Relaxed surfaces of Ba2Cu2CoO2S2 (I4/mmm)

Miller indices refer to the conventional cell with roughly a = 4.0 Å, c = 19.8 Å. A slab's termination, or an adsorbate's site, needn't be the most stable one. Unless it was free, the lattice is the bulk crystal's, which may come from another functional.

A (105) slab (16 Ba, 8 Co, 16 Cu, 16 O and 16 S atoms), relaxed in r2SCAN:
72
Lattice="8.0118 0 0 -2.1868 13.929 0 0 0 26.937" pbc="T T F"
O 5.922 12.616 8.274
S 0.03 2.422 9.105
S 4.043 2.401 9.07
Cu -0.049 4.693 9.132
Cu 4.013 4.674 9.115
Ba 3.937 13.792 9.1
Co 6.097 11.1 9.155
O 3.58 11.169 9.213
Ba -0.168 13.88 9.17
Ba -0.074 8.262 9.327
Ba 3.945 8.362 9.294
Co 1.863 10.867 9.33
O 0.116 11.155 9.278
S 1.988 5.771 9.481
S 5.978 5.805 9.465
Cu 2.03 3.279 10.029
Cu 6.021 3.167 10.064
O 5.933 9.694 10.371
O 1.92 9.435 10.688
Cu 0.036 1.898 11.387
Cu 4.049 1.91 11.379
S -2.105 13.519 11.83
S 1.905 13.507 11.802
Ba 3.939 10.964 11.943
Co 1.958 8.12 12.046
Co 5.963 8.115 12.029
O -0.142 8.156 11.972
O 4.069 8.159 11.963
Ba -0.086 10.96 12.019
Ba 0.01 5.395 12.172
Ba 4.013 5.401 12.165
S 2.057 2.891 12.445
S 6.045 2.896 12.469
Cu 2.106 0.52 12.748
Cu 6.07 0.517 12.751
O 2 6.782 13.416
O 6.012 6.681 13.521
Cu 1.942 12.945 14.185
Cu 5.906 12.942 14.189
S 1.967 10.566 14.468
S 5.955 10.571 14.492
Ba -0.01 8.067 14.765
Ba 3.999 8.061 14.772
Ba 0.086 2.502 14.918
Co 2.049 5.347 14.908
Co 6.054 5.342 14.891
Ba 4.073 2.498 14.994
O 0.142 5.306 14.965
O 3.943 5.303 14.974
S -0.082 13.872 15.107
S 3.92 13.884 15.135
Cu -0.036 11.564 15.55
Cu 3.963 11.552 15.558
O 6.092 4.027 16.249
O 2.079 3.768 16.566
Cu 5.982 10.183 16.908
Cu 1.99 10.295 16.873
S 2.034 7.657 17.472
S 6.024 7.691 17.456
Co 6.149 2.595 17.607
Ba 4.066 5.1 17.643
Ba 0.074 5.2 17.61
O -0.116 2.307 17.658
O 4.431 2.293 17.723
Co 1.915 2.362 17.782
Cu 0.049 8.769 17.805
Cu 3.999 8.788 17.822
S -0.03 11.04 17.832
Ba -2.019 13.511 17.767
Ba 1.888 13.599 17.837
S 3.969 11.061 17.867
O 2.09 0.846 18.663

A (112) slab (16 Ba, 8 Co, 16 Cu, 16 O and 16 S atoms), relaxed in r2SCAN:
72
Lattice="10.0959 0 0 0 11.2259 0 0 0 26.766" pbc="T T F"
S 6.692 5.613 7.518
Ba 8.46 3.029 8.329
Ba 8.46 8.197 8.329
Cu 5.344 4.294 8.521
Cu 5.344 6.932 8.521
Co 9.489 0 8.664
S 7.188 0 8.764
O 0.292 1.477 9.121
O 0.292 9.749 9.121
O 0.15 4.134 9.548
O 0.15 7.092 9.548
S 4.266 2.786 9.596
S 4.266 8.44 9.596
Ba 2.464 0 9.809
Ba 2.249 5.613 9.921
Cu 5.907 1.273 10.333
Cu 5.907 9.953 10.333
Co 0.743 2.769 10.633
Co 0.743 8.457 10.633
Cu 5.806 3.862 10.962
Cu 5.806 7.364 10.962
Ba 9.08 5.613 11.306
Ba 9.018 0 11.463
S 7.668 2.791 11.66
S 7.668 8.435 11.66
O 1.248 1.384 11.86
O 1.248 9.842 11.86
O 1.256 4.23 12.126
O 1.256 6.996 12.126
S 5.062 0 12.214
S 5.101 5.613 12.265
Ba 3.356 2.777 12.793
Ba 3.356 8.449 12.793
Co 1.631 0 13.305
Cu 6.615 1.46 13.316
Cu 6.615 9.765 13.316
Cu 6.719 4.153 13.45
Co 1.606 5.613 13.461
Cu 6.719 7.073 13.45
Ba 9.977 2.836 13.973
Ba 9.977 8.39 13.973
S 8.232 0 14.501
O 1.981 1.383 14.64
S 8.271 5.613 14.552
O 1.981 9.843 14.64
O 1.99 4.229 14.906
O 1.99 6.997 14.906
S 5.666 2.822 15.106
S 5.666 8.404 15.106
Ba 4.316 5.613 15.303
Ba 4.253 0 15.46
Cu 7.527 1.751 15.804
Cu 7.527 9.474 15.804
Co 2.494 2.844 16.133
Co 2.494 8.382 16.133
Cu 7.426 4.34 16.434
Cu 7.426 6.886 16.434
Ba 0.988 0 16.845
Ba 0.773 5.613 16.957
O 3.087 1.479 17.218
S 9.067 2.827 17.17
S 9.067 8.399 17.17
O 3.087 9.747 17.218
O 2.945 4.136 17.645
O 2.945 7.09 17.645
S 6.145 5.613 18.002
Co 3.845 5.613 18.102
Cu 7.99 1.319 18.246
Cu 7.99 9.907 18.246
Ba 4.873 2.584 18.437
Ba 4.873 8.642 18.437
S 6.641 0 19.248

A (116) slab (12 Ba, 6 Co, 12 Cu, 12 O and 12 S atoms), relaxed in r2SCAN:
54
Lattice="5.6129 0 0 0 12.9342 0 0 0 28.6394" pbc="T T F"
Ba 2.705 11.377 8.149
O 2.039 0.704 8.21
S 5.578 6.661 8.812
Co 2.764 2.062 9.08
S 5.55 10.468 9.066
Cu 4.332 8.444 9.397
Cu 1.194 8.458 9.401
Ba 2.766 5.257 9.705
O 4.177 2.821 9.938
Ba 0.053 0.663 10.04
O 1.38 2.917 10.146
Co 5.573 3.885 10.956
S 2.767 8.477 10.967
Cu 1.31 10.407 11.215
Cu 4.303 10.409 11.179
S 2.799 12.227 11.297
O 4.207 4.763 12.031
Ba 5.578 7.093 12.086
O 1.418 4.86 12.151
Ba 2.802 2.437 12.321
S 5.591 10.227 13.137
Co 2.781 5.713 13.18
Cu 1.417 12.192 13.272
Cu 4.174 12.191 13.266
S 5.605 1.163 13.383
Ba 2.783 8.995 14.236
O 4.116 6.582 14.262
Ba 5.59 4.272 14.404
O 1.31 6.685 14.379
S 2.799 12.104 15.258
Cu 1.368 1.076 15.374
Cu 4.224 1.075 15.368
S 2.784 3.04 15.504
Co 5.587 7.554 15.46
Ba 5.608 10.83 16.318
O 4.224 8.407 16.489
Ba 2.771 6.174 16.554
O 1.401 8.504 16.609
S 5.606 1.04 17.344
Cu 4.117 2.86 17.425
Cu 1.497 2.857 17.461
S 5.573 4.79 17.675
Co 2.766 9.382 17.684
O 4.186 10.349 18.495
Ba 2.859 12.604 18.6
O 1.37 10.446 18.703
Ba 5.572 8.01 18.935
Cu 1.526 4.823 19.244
Cu 4 4.809 19.239
S 2.743 2.799 19.575
Co 5.57 11.205 19.56
S 2.771 6.605 19.831
O 4.845 12.563 20.431
Ba 5.512 1.89 20.49

A (318) slab (20 Ba, 10 Co, 20 Cu, 20 O and 20 S atoms, net moment 0.4 μB), relaxed in r2SCAN with the first 36 atoms held:
90
Lattice="11.5513 0 0 -4.0401 11.9324 0 0 0 26.8131" pbc="T T F"
Co 9.48 0.57 11.281
Ba 6.552 2.218 11.539
Cu 3.023 1.659 11.845
O 7.788 4.642 11.845
S 0.214 5.353 11.788
Cu 1.003 7.625 11.845
O 5.768 10.608 11.845
S 3.811 3.931 11.902
Ba 9.025 7.065 12.15
Co 6.096 8.714 12.408
Ba 3.168 10.363 12.667
S 0.871 1.566 12.915
S 4.467 0.143 13.029
O 8.445 0.854 12.972
Cu 1.659 3.837 12.972
O 6.425 6.821 12.972
Cu -0.361 9.804 12.972
Ba 9.681 3.278 13.277
Co 6.753 4.927 13.536
Ba 3.825 6.576 13.794
S -2.513 9.71 14.043
Cu 2.315 0.05 14.099
O 7.081 3.033 14.099
Cu 0.295 6.016 14.099
O 5.061 8.999 14.099
S 1.084 8.288 14.156
Ba 6.297 11.423 14.405
Co 7.409 1.139 14.663
Ba 4.481 2.788 14.921
Cu 0.952 2.228 15.226
O 5.717 5.211 15.226
S -1.857 5.923 15.17
Cu -1.068 8.195 15.226
O 3.697 11.178 15.226
S 1.74 4.5 15.283
Ba 6.954 7.635 15.532
O 7.782 9.429 7.996
Ba 8.585 1.932 8.127
S 2.158 4.756 8.283
Co 7.376 11.137 8.25
S 5.914 3.272 8.569
Ba -0.626 6.347 8.61
O 9.931 4.054 8.683
Cu 5.092 1.171 8.952
Cu 3.657 3.206 8.996
Cu 2.762 6.612 9.114
Co 7.96 8.033 9.058
O 10.502 0.339 9.313
Ba 5.137 9.777 9.315
S 2.532 11.474 9.452
S 2.896 0.996 9.56
O 8.557 6.381 9.591
Ba 0.251 2.636 9.814
Cu 1.656 9.463 9.981
Co 8.813 4.364 10.166
Ba 5.903 5.877 10.349
S -0.465 9.077 10.621
O 9.132 2.356 10.695
Cu 2.205 4.904 10.697
O 7.043 8.465 10.724
Cu 0.23 11.431 10.747
S 3.183 7.869 10.76
Ba -3.075 10.834 11.048
Co 4.062 9.301 15.81
O 6.465 1.468 16.289
O 4.431 7.39 16.339
S 2.393 0.747 16.428
S 10.245 1.919 16.368
Cu -0.235 4.96 16.366
Cu -2.301 10.379 16.381
Ba 1.112 10.983 16.43
Ba 7.587 3.956 16.717
Co 4.672 5.493 16.91
Cu 0.267 0.408 17.098
Ba 1.755 7.258 17.216
O 4.901 3.538 17.465
S -0.964 8.822 17.51
O 3.177 9.503 17.512
S 6.959 10.308 17.644
Cu -0.821 3.252 17.934
Ba 4.129 11.877 17.908
Co 5.53 1.902 17.983
Cu 8.404 8.677 18.143
Cu -1.721 6.669 18.154
O 3.53 5.823 18.419
Ba 2.572 3.536 18.493
S 7.601 6.6 18.556
O 5.82 0.392 18.742
S -0.203 5.115 18.759
Ba 4.891 7.939 18.881

A (318) slab (20 Ba, 10 Co, 20 Cu, 20 O and 20 S atoms, net moment 0.3 μB), relaxed in r2SCAN with the first 36 atoms held:
90
Lattice="11.5513 0 0 -4.0401 11.9324 0 0 0 27.3766" pbc="T T F"
Ba 6.297 11.423 11.587
Co 7.409 1.139 11.845
Ba 4.481 2.788 12.103
Cu 0.952 2.228 12.408
O 5.717 5.211 12.408
S -1.857 5.923 12.352
Cu -1.068 8.195 12.408
O 3.697 11.178 12.408
S 1.74 4.5 12.465
Ba 6.954 7.635 12.714
Co 4.025 9.284 12.972
Ba 1.097 10.933 13.23
O 6.374 1.424 13.536
S 10.351 2.135 13.479
Cu -0.412 4.407 13.536
O 4.354 7.39 13.536
Cu -2.432 10.373 13.536
S 2.396 0.713 13.592
Ba 7.61 3.847 13.841
Co 4.682 5.496 14.099
Ba 1.754 7.145 14.357
S 6.967 10.28 14.606
Cu 0.244 0.619 14.663
O 5.01 3.602 14.663
Cu -1.776 6.586 14.663
S -0.987 8.857 14.719
O 2.99 9.569 14.663
Ba 8.266 0.06 14.968
Co 5.338 1.709 15.226
Ba 2.41 3.358 15.484
S 7.624 6.492 15.733
Cu 10.432 2.798 15.79
S -0.331 5.07 15.846
O 3.646 5.781 15.79
Cu 8.412 8.764 15.79
O 1.626 11.747 15.79
O 8.921 1.768 7.772
Co 9.267 0.221 8.432
Ba 6.599 2.457 8.544
S 0.11 5.332 8.856
O 5.657 10.439 8.887
S 3.82 3.815 9.09
Ba 8.822 6.935 9.176
O 7.785 4.705 9.254
Cu 3.023 1.749 9.497
Cu 1.596 3.747 9.505
Co 5.911 8.84 9.645
Cu 0.699 7.158 9.756
Ba 3.094 10.437 9.855
S 4.445 0.099 10.03
Ba 9.684 3.073 10.013
O 6.474 7.175 10.067
O 8.372 0.744 10.227
S 0.851 1.565 10.154
Cu -0.405 9.985 10.566
Co 6.768 4.84 10.768
Ba 3.907 6.477 10.852
Cu 0.072 5.35 11.225
S -2.544 9.676 11.218
Cu 2.21 0.035 11.26
O 7.047 2.954 11.267
S 1.15 8.468 11.344
O 4.928 9.029 11.31
Ba 4.894 8.245 16.049
Co 1.988 9.873 16.368
Ba -1.027 11.426 16.657
S 8.124 2.51 16.897
Cu 9.257 5.539 16.935
O 2.358 8.005 16.919
Cu 7.152 10.986 16.892
S 0.365 1.361 17.036
O 4.414 1.702 17.049
Ba 5.604 4.729 17.327
Co 2.568 6.155 17.505
Cu 9.768 1.056 17.639
Ba -0.362 7.873 17.805
Co 3.561 2.779 18.128
S -3.026 9.461 18.076
O 1.057 10.149 18.08
O 2.756 4.33 18.191
S 4.887 10.941 18.17
Ba 6.211 0.459 18.389
Cu 8.63 3.811 18.484
Cu 7.768 7.306 18.69
Cu 6.328 9.313 18.686
O 1.383 6.518 19.033
Ba 0.415 4.214 19.084
S 5.515 7.235 19.114
S 9.202 5.686 19.321
Ba 2.828 8.542 19.463

A (316) slab (20 Ba, 10 Co, 20 Cu, 20 O and 20 S atoms), relaxed in r2SCAN with the first 31 atoms held:
90
Lattice="11.5513 0 0 -5.5568 11.4613 0 0 0 27.432" pbc="T T F"
Ba 4.481 6.399 11.915
O 7.081 5.546 12.007
O 4.303 11.277 12.007
Ba -1.87 4.694 12.099
S 3.811 3.222 12.491
Co 8.824 1.426 12.594
Cu 1.659 4.292 12.594
Cu -1.119 10.022 12.594
S -3.271 11.092 12.696
Ba 2.41 9.621 13.089
O 7.788 3.037 13.18
O 5.01 8.768 13.18
Ba 7.61 7.916 13.272
S 1.74 6.444 13.665
Cu 2.366 1.783 13.767
Co 6.753 4.648 13.767
Cu -0.412 7.514 13.767
S 0.214 2.853 13.87
Ba 5.896 1.381 14.262
O 8.496 0.529 14.354
O 5.717 6.259 14.354
Ba 5.539 11.138 14.446
S -0.331 9.666 14.838
Cu 0.295 5.005 14.941
Co 4.682 7.87 14.941
Cu -2.483 10.736 14.941
S -1.857 6.075 15.043
Ba 3.825 4.603 15.436
O 6.425 3.751 15.527
O 3.646 9.481 15.527
Ba 9.025 2.898 15.619
S -0.435 9.784 7.969
O 10.09 1.877 8.131
Ba 5.498 8.001 8.203
Co 10.997 0.354 8.284
Ba -1.306 6.502 8.441
Cu 3.938 3.157 8.484
S 4.807 5.084 8.571
Cu 1.301 8.754 8.613
O 7.952 7.398 8.672
S 2.906 1.394 9.111
Co 9.341 3.152 9.097
Cu 4.793 0.199 9.267
Cu 2.766 5.64 9.301
O 5.749 10.41 9.338
O 8.698 4.786 9.604
Ba 2.962 11.405 9.611
Ba -3.286 9.732 9.721
S 2.814 8.061 9.894
S 0.875 4.743 10.176
Co 7.469 6.417 10.229
Cu -0.144 9.49 10.393
Cu 2.717 3.418 10.529
Ba 6.533 3.283 10.722
O 9.103 2.262 10.845
O 6.3 8.052 10.762
Ba 0.166 1.527 10.965
S 5.926 0.105 11.313
Cu 3.625 1.083 11.441
Co 5.287 9.587 11.401
Cu 0.827 6.603 11.546
S -1.18 7.826 11.462
S 3.145 1.436 15.978
Cu -1.681 8.149 16.091
S -4.031 9.257 16.097
Co 2.648 11.117 16.147
Cu 1.052 2.468 16.202
O 4.461 6.989 16.622
O 7.154 1.31 16.656
Ba 7.058 6.055 16.891
Ba 1.848 7.816 17.103
S 1.052 4.664 17.185
Co 6.036 2.878 17.306
Cu 1.655 0.133 17.372
S -0.504 1.04 17.403
Ba -0.281 11.002 17.797
O 4.826 4.415 17.895
Cu -0.954 5.662 17.94
O 2.385 10.378 17.899
Cu -0.547 3.214 17.999
Cu -2.89 9.268 18.093
Ba 4.848 9.355 18.116
S -1.133 7.861 18.297
Co 4.26 6.074 18.397
S 9.029 4.143 18.583
O 5.604 1.861 18.868
Ba 8.113 1.285 19.106
Ba 3.279 2.688 19.118
O 3.544 7.441 19.158
S -3.089 11.042 19.402

A (1 1 10) slab (16 Ba, 8 Co, 16 Cu, 16 O and 16 S atoms), relaxed in r2SCAN:
72
Lattice="5.6129 0 0 0 17.2635 0 0 0 28.6261" pbc="T T F"
O 1.962 1.037 8.28
S 2.777 12.915 8.401
Ba 2.747 15.985 8.672
Co 2.737 2.518 8.788
Ba 2.769 5.735 8.809
S 2.788 9.066 9
Cu 1.565 11.079 9.069
Cu 4.005 11.076 9.068
O 4.15 3.473 9.434
O 1.351 3.66 9.602
S 5.583 15.331 10.024
Ba 0.053 1.341 10.093
Co 5.571 4.746 10.18
Cu 4.227 13.386 10.231
Cu 1.383 13.397 10.263
Ba 5.599 8.245 10.369
S 5.593 11.423 10.644
O 4.258 5.896 10.903
O 1.451 6.023 11.022
S 2.806 0.386 11.634
Ba 2.801 3.646 11.903
Co 2.778 7.149 11.856
Cu 4.217 15.745 11.92
Cu 1.376 15.751 11.91
Ba 2.787 10.522 12.034
S 2.788 13.824 12.254
O 4.17 8.217 12.671
O 1.348 8.315 12.736
S 5.61 2.743 13.184
Ba 5.61 6.04 13.408
Cu 1.386 0.812 13.487
Cu 4.213 0.811 13.488
Co 5.592 9.461 13.515
Ba 5.596 12.913 13.552
S 5.608 16.156 13.88
O 4.218 10.608 14.288
O 1.411 10.691 14.338
S 2.801 5.143 14.746
Cu 1.407 3.225 15.139
Cu 4.192 3.223 15.139
Ba 2.789 8.386 15.075
Co 2.786 11.838 15.112
Ba 2.804 15.259 15.219
S 2.804 1.293 15.441
O 4.155 12.984 15.89
O 1.364 13.083 15.954
S 5.594 7.475 16.372
Ba 5.594 10.777 16.593
Ba 5.607 0.389 16.724
Cu 4.182 5.548 16.717
Cu 1.41 5.555 16.707
Co 5.586 14.15 16.77
S 5.612 3.65 16.992
O 4.257 15.277 17.605
O 1.452 15.403 17.723
S 2.787 9.876 17.982
Ba 2.793 13.054 18.258
Cu 1.427 7.914 18.401
Cu 4.194 7.902 18.36
Co 2.765 16.553 18.447
Ba 2.859 2.695 18.533
S 2.777 5.968 18.602
O 4.157 0.375 19.024
O 1.343 0.562 19.192
Cu 1.199 10.224 19.559
Cu 4.372 10.22 19.557
S 5.595 12.233 19.626
Co 5.543 1.518 19.838
Ba 5.576 15.564 19.817
Ba 5.554 5.316 19.956
S 5.584 8.384 20.225
O 4.769 2.999 20.346

A (1 1 14) slab (20 Ba, 10 Co, 20 Cu, 20 O and 20 S atoms), relaxed in r2SCAN:
90
Lattice="5.6129 0 0 0 22.229 0 0 0 28.3437" pbc="T T F"
Ba 0.054 11.85 8.139
O 0.919 7.244 8.31
S 0.017 14.857 8.305
Co 0.073 8.735 8.645
S 2.818 18.202 8.698
Cu 1.464 19.828 8.993
Cu 4.174 19.829 8.992
Ba 0.011 5.133 9.089
S 0.032 2.09 9.22
O 4.27 9.757 9.156
Ba 2.83 14.657 9.245
O 1.465 9.957 9.31
Co 2.845 11.163 9.679
Cu 1.362 0.537 10.124
Cu 4.299 0.547 10.122
Ba 2.757 7.816 10.145
O 4.179 12.396 10.225
S 0.013 20.815 10.235
O 1.43 12.502 10.31
Ba 0.003 17.144 10.445
S 2.807 4.585 10.555
Co 0.028 13.874 10.693
Cu 1.315 2.864 11.142
Cu 4.243 2.843 11.175
Ba 0.008 10.385 11.523
O 4.203 15.066 11.532
O 1.441 15.15 11.563
S 2.828 0.844 11.782
S 5.602 7.077 11.793
Ba 2.819 19.812 11.929
Co 2.818 16.371 12.158
Cu 1.426 5.293 12.387
Cu 4.174 5.282 12.398
Ba 2.809 12.958 12.572
O 4.174 17.642 12.77
O 1.369 17.737 12.82
S 0.002 3.402 13.049
S 2.806 9.651 12.953
Ba 0.014 0.171 13.243
Co 0.003 18.922 13.473
Cu 1.415 7.797 13.565
Cu 4.201 7.799 13.568
Ba 5.61 15.493 13.807
S 5.611 12.283 14.083
O 4.291 20.17 14.137
O 1.485 20.281 14.21
S 2.805 5.94 14.261
Ba 2.803 2.729 14.538
Cu 1.395 10.423 14.776
Cu 4.221 10.425 14.779
Co 2.809 21.53 14.874
Ba 2.82 18.051 15.104
S 2.808 14.819 15.296
S 0 8.572 15.391
O 4.176 0.485 15.526
O 1.369 0.58 15.575
Ba 0.003 5.265 15.772
Cu 1.366 12.939 15.946
Cu 4.233 12.929 15.958
Co 0.012 1.852 16.187
Ba 0.013 20.64 16.419
S 2.796 11.144 16.551
S 0.021 17.379 16.561
O 4.247 3.074 16.782
O 1.396 3.157 16.813
Ba 2.815 7.837 16.821
Cu 1.436 15.378 17.17
Cu 4.121 15.356 17.203
Co 2.836 4.348 17.652
S 0 13.636 17.79
Ba 2.81 1.079 17.901
O 4.235 5.721 18.033
O 1.371 5.828 18.121
S 2.82 19.632 18.115
Ba 5.564 10.406 18.199
Cu 1.491 17.672 18.224
Cu 4.17 17.682 18.221
Co 0.038 7.06 18.666
O 4.272 8.266 19.034
Ba 0.025 3.566 19.099
S 2.838 16.13 19.125
O 1.463 8.467 19.188
Ba 2.817 13.089 19.257
Cu 1.368 20.622 19.355
Cu 4.27 20.623 19.355
S 0.012 0.022 19.64
Co 2.88 9.488 19.7
S 2.824 3.366 20.042
O 3.729 10.977 20.034
Ba 2.86 6.373 20.206

A (316) slab (20 Ba, 10 Co, 20 Cu, 20 O and 20 S atoms), relaxed in r2SCAN with the first 36 atoms held:
90
Lattice="11.5513 0 0 -5.5568 11.4613 0 0 0 27.142" pbc="T T F"
S 0.427 2.853 11.42
Co 5.44 1.058 11.523
Cu -1.725 3.923 11.523
Cu -4.503 9.653 11.523
S 4.896 10.723 11.625
Ba -0.974 9.252 12.018
O 4.405 2.668 12.11
O 1.626 8.399 12.11
Ba 4.226 7.547 12.201
S -1.644 6.075 12.594
Cu 10.534 1.414 12.696
Co 3.369 4.279 12.696
Cu 7.755 7.145 12.696
S 8.382 2.484 12.799
Ba 2.512 1.012 13.191
O 5.112 0.16 13.283
O 2.334 5.89 13.283
Ba 2.155 10.769 13.375
S -3.715 9.297 13.767
Cu 8.463 4.636 13.87
Co 1.298 7.501 13.87
Cu 5.684 10.367 13.87
S 6.311 5.706 13.972
Ba 0.441 4.234 14.365
Ba 5.641 2.529 14.548
O 3.041 3.382 14.456
O 0.262 9.112 14.456
S -0.229 1.058 14.941
Cu 9.17 2.127 15.043
Cu 6.392 7.858 15.043
Co -0.773 10.723 15.043
S 4.24 8.928 15.146
Ba -1.63 7.456 15.538
O 3.748 0.873 15.63
O 0.97 6.604 15.63
Ba 3.57 5.751 15.722
S -0.411 1.031 8.026
Co 5.601 3.407 7.969
S 1.424 4.851 8.104
Ba -0.065 10.725 8.287
O 4.885 4.925 8.36
Cu -0.702 5.64 8.462
Ba 4.676 9.273 8.572
Cu 1.325 0.02 8.713
O 5.854 1.83 8.677
Cu -0.283 3.232 8.751
O 2.391 10.257 8.788
S -0.962 7.843 9.032
Co 3.426 5.875 9.104
S 9.15 4.273 9.276
Ba 8.331 1.24 9.637
Ba 3.039 2.739 9.647
Cu -2.968 8.747 9.578
O 3.121 7.659 9.749
S -2.75 10.977 10.128
Cu -2.42 6.385 10.306
Co 2.026 9.209 10.307
Cu -0.153 0.94 10.377
S 6.901 7.529 10.441
O 0.808 11.12 10.822
Ba 6.295 4.512 10.868
O 3.647 5.073 10.955
Ba 1.01 6.039 10.951
Cu 7.237 5.54 16.107
Co 2.742 2.51 16.212
S 9.246 4.288 16.187
Cu 4.926 10.759 16.234
S 7.515 0.901 16.382
O -0.99 9.848 16.741
O 1.7 4.171 16.783
Ba 1.578 8.874 16.949
Cu 7.549 3.135 17.173
Ba -3.544 10.624 17.156
S 7.17 7.509 17.32
Co 0.561 5.71 17.42
Cu 8.883 0.193 17.823
Ba -0.128 2.379 17.83
O 2.46 1.792 17.96
O -0.61 7.291 18.01
Cu 5.102 8.567 17.98
Ba 4.882 0.785 18.231
Cu 5.602 6.062 18.208
S 5.877 3.869 18.401
Co -1.174 8.956 18.519
S 3.532 7.022 18.606
S 5.101 10.763 18.579
O 0.017 4.665 18.952
Ba -2.275 5.732 19.084
Ba 2.672 4.199 19.212
O -1.898 10.301 19.305

A (316) slab (20 Ba, 10 Co, 20 Cu, 20 O and 20 S atoms, net moment 0.6 μB), relaxed in r2SCAN with the first 36 atoms held:
90
Lattice="11.5513 0 0 -5.5568 11.4613 0 0 0 27.142" pbc="T T F"
S 0.427 2.853 11.42
Co 5.44 1.058 11.523
Cu -1.725 3.923 11.523
Cu -4.503 9.653 11.523
S 4.896 10.723 11.625
Ba -0.974 9.252 12.018
O 4.405 2.668 12.11
O 1.626 8.399 12.11
Ba 4.226 7.547 12.201
S -1.644 6.075 12.594
Cu 10.534 1.414 12.696
Co 3.369 4.279 12.696
Cu 7.755 7.145 12.696
S 8.382 2.484 12.799
Ba 2.512 1.012 13.191
O 5.112 0.16 13.283
O 2.334 5.89 13.283
Ba 2.155 10.769 13.375
S -3.715 9.297 13.767
Cu 8.463 4.636 13.87
Co 1.298 7.501 13.87
Cu 5.684 10.367 13.87
S 6.311 5.706 13.972
Ba 0.441 4.234 14.365
Ba 5.641 2.529 14.548
O 3.041 3.382 14.456
O 0.262 9.112 14.456
S -0.229 1.058 14.941
Cu 9.17 2.127 15.043
Cu 6.392 7.858 15.043
Co -0.773 10.723 15.043
S 4.24 8.928 15.146
Ba -1.63 7.456 15.538
O 3.748 0.873 15.63
O 0.97 6.604 15.63
Ba 3.57 5.751 15.722
S -0.409 1.046 8.03
Co 5.573 3.39 8.062
S 1.408 4.872 8.1
O 4.878 4.95 8.333
Ba -0.06 10.751 8.292
Cu -0.711 5.666 8.462
Ba 4.666 9.274 8.566
Cu 1.327 0.028 8.711
Cu -0.278 3.263 8.683
O 5.848 1.821 8.798
O 2.394 10.272 8.787
S -0.969 7.857 9.028
Co 3.447 5.879 9.116
S 9.164 4.278 9.28
Ba 3.028 2.744 9.649
Cu -2.976 8.767 9.576
Ba 8.335 1.246 9.651
O 3.112 7.668 9.753
S -2.748 10.982 10.127
Cu -2.442 6.397 10.287
Co 2.019 9.23 10.315
Cu -0.15 0.936 10.381
S 6.909 7.523 10.44
O 0.817 11.095 10.844
Ba 6.293 4.502 10.869
O 3.648 5.082 10.953
Ba 1.009 6.048 10.951
Cu 7.237 5.541 16.107
Co 2.743 2.51 16.212
S 9.246 4.289 16.187
Cu 4.927 10.758 16.234
S 7.516 0.904 16.384
O -0.99 9.848 16.741
O 1.7 4.171 16.783
Ba 1.578 8.874 16.948
Cu 7.548 3.138 17.175
Ba -3.543 10.625 17.157
S 7.17 7.51 17.321
Co 0.561 5.711 17.42
Cu 8.885 0.194 17.823
Ba -0.127 2.379 17.829
O 2.46 1.793 17.961
O -0.61 7.291 18.01
Cu 5.102 8.567 17.979
Ba 4.882 0.786 18.231
Cu 5.602 6.063 18.208
S 5.876 3.871 18.402
Co -1.174 8.956 18.519
S 3.532 7.022 18.606
S 5.101 10.762 18.58
O 0.017 4.665 18.952
Ba -2.273 5.733 19.085
Ba 2.672 4.199 19.212
O -1.897 10.302 19.305

A (101) slab (12 Ba, 6 Co, 12 Cu, 12 O and 12 S atoms), relaxed in r2SCAN with the first 18 atoms held:
54
Lattice="8.0118 0 0 -2.0397 9.8877 0 0 0 26.8558" pbc="T T F"
S 0.147 1.814 11.822
S 4.153 1.814 11.822
Cu 2.15 3.119 12.092
Cu 6.156 3.119 12.092
Ba 0.147 6.032 12.695
Ba 4.153 6.032 12.695
O 2.15 7.86 13.073
O 6.156 7.86 13.073
Ba 0.147 9.687 13.451
Ba 4.153 9.687 13.451
Cu 0.184 2.713 14.053
Cu 4.19 2.713 14.053
S 2.187 4.017 14.323
S 6.193 4.017 14.323
O 0.184 7.454 15.034
Co 2.187 7.454 15.034
O 4.19 7.454 15.034
Co 6.193 7.454 15.034
S 0.041 2.87 7.949
S 4.047 2.87 7.949
Cu 2.029 3.66 8.605
Cu 6.035 3.66 8.605
Ba 0.068 6.813 8.812
Ba 4.074 6.813 8.812
O 2.076 8.52 9.101
O 6.082 8.52 9.101
Ba 2.062 0.539 9.379
Ba 6.068 0.539 9.379
Cu 0.022 3.403 10.21
Cu 4.028 3.403 10.21
S 2.134 5.006 10.488
S 6.14 5.006 10.488
O 0.109 8.246 11.05
O 4.115 8.246 11.05
Co 2.113 8.227 11.078
Co 6.119 8.227 11.078
S 0.204 0.817 15.642
S 4.21 0.817 15.642
Cu 2.247 2.396 15.912
Cu 6.253 2.396 15.912
Ba 0.234 5.221 16.773
Ba 4.24 5.221 16.773
O 2.21 7.155 17.029
O 6.216 7.155 17.029
Ba 0.21 8.969 17.397
Ba 4.216 8.969 17.397
Cu 0.246 2.146 17.54
Cu 4.251 2.146 17.54
S 2.243 2.929 18.178
S 6.249 2.929 18.178
Co 2.354 6.8 18.91
Co 6.359 6.8 18.91
O 0.24 6.834 19.036
O 4.246 6.834 19.036
